Relaxed structures from a DFT study of CO adsorbed on Si-terminated Mo5Si3(110)

They can include metastable forms and reference structures, such as a clean host or a free molecule. Learned potentials proposed many of the starting structures, and made any amorphous part.

A slab (CMo30OSi24), relaxed in rev-vdW-DF2 with the first 21 atoms held:
56
Lattice="10.0396 0 0 -0.743 10.012 0 0 0 22.5" pbc="T T F"
Si 9.141 0.834 6
Si 7.344 2.503 6
Si 5.547 4.172 6
Si 3.75 5.84 6
Si 1.953 7.509 6
Si 0.156 9.178 6
Mo 6.842 0.161 7.01
Mo 1.4 1.508 7.01
Mo 3.248 3.498 7.01
Mo 7.846 4.845 7.01
Mo -0.346 6.835 7.01
Mo 4.251 8.183 7.01
Si 4.121 0.834 7.129
Si 0.527 4.172 7.129
Si 6.973 7.509 7.129
Mo 8.93 2.409 8.058
Mo 5.758 2.597 8.058
Mo 5.335 5.746 8.058
Mo 2.164 5.935 8.058
Mo 1.741 9.083 8.058
Mo 8.61 9.272 8.058
Mo 4.998 0.011 9.432
Si 0.774 0.832 9.377
Si 7.465 0.832 9.379
Mo 3.235 1.648 9.432
Mo 1.411 3.35 9.415
Si 3.872 4.168 9.379
Si 7.22 4.171 9.386
Si 0.268 7.497 9.389
Si 3.624 7.509 9.377
Mo 6.088 8.329 9.415
Mo -0.357 4.991 9.451
Mo 7.855 6.688 9.451
Mo 8.944 2.42 10.734
Mo 5.737 2.574 10.719
Mo 5.346 5.761 10.734
Mo 2.138 5.934 10.727
Mo 1.735 9.077 10.723
Mo 8.611 9.246 10.727
Mo 6.835 0.153 11.734
Mo 1.403 1.516 11.733
Mo 3.241 3.49 11.734
Mo 4.26 8.186 11.733
Si 4.115 0.827 11.846
Si 0.574 4.135 11.803
Mo 7.802 4.798 11.758
Si 6.933 7.553 11.803
Mo -0.364 6.816 11.944
Si 9.131 0.815 12.748
Si 3.731 5.829 12.748
Si 7.334 2.486 12.765
Si 5.531 4.16 12.765
Si 1.985 7.513 12.77
Si 0.157 9.21 12.77
C 9.071 6.156 13.736
O 8.8 5.858 14.829

A slab (CMo30OSi24), relaxed in rev-vdW-DF2 with the first 21 atoms held:
56
Lattice="10.0396 0 0 -0.743 10.012 0 0 0 22.5" pbc="T T F"
Si 9.141 0.834 6
Si 7.344 2.503 6
Si 5.547 4.172 6
Si 3.75 5.84 6
Si 1.953 7.509 6
Si 0.156 9.178 6
Mo 6.842 0.161 7.01
Mo 1.4 1.508 7.01
Mo 3.248 3.498 7.01
Mo 7.846 4.845 7.01
Mo -0.346 6.835 7.01
Mo 4.251 8.183 7.01
Si 4.121 0.834 7.129
Si 0.527 4.172 7.129
Si 6.973 7.509 7.129
Mo 8.93 2.409 8.058
Mo 5.758 2.597 8.058
Mo 5.335 5.746 8.058
Mo 2.164 5.935 8.058
Mo 1.741 9.083 8.058
Mo 8.61 9.272 8.058
Mo 5.003 0.019 9.426
Si 0.767 0.825 9.396
Si 7.494 0.826 9.388
Mo 3.229 1.652 9.422
Mo 1.409 3.343 9.422
Si 3.873 4.171 9.374
Si 7.227 4.163 9.38
Mo -0.351 4.991 9.425
Mo 7.85 6.687 9.424
Si 0.27 7.535 9.388
Si 3.616 7.515 9.38
Mo 6.087 8.323 9.425
Mo 5.746 2.57 10.73
Mo 5.353 5.766 10.732
Mo 2.138 5.92 10.729
Mo 8.951 2.439 10.762
Mo 1.771 9.105 10.762
Mo 8.592 9.253 10.798
Mo 6.755 0.138 11.72
Mo 3.281 3.533 11.717
Mo 7.855 4.855 11.733
Mo -0.362 6.747 11.719
Mo 4.261 8.194 11.733
Si 4.1 0.857 11.827
Mo 1.412 1.522 11.824
Si 0.551 4.152 11.827
Si 6.972 7.508 11.829
Si 9.013 0.819 12.775
Si 7.32 2.508 12.767
Si 5.544 4.179 12.767
Si 3.757 5.838 12.767
Si 1.96 7.484 12.768
Si 0.151 9.049 12.775
C 0.627 0.674 13.702
O 1.472 1.587 14.036
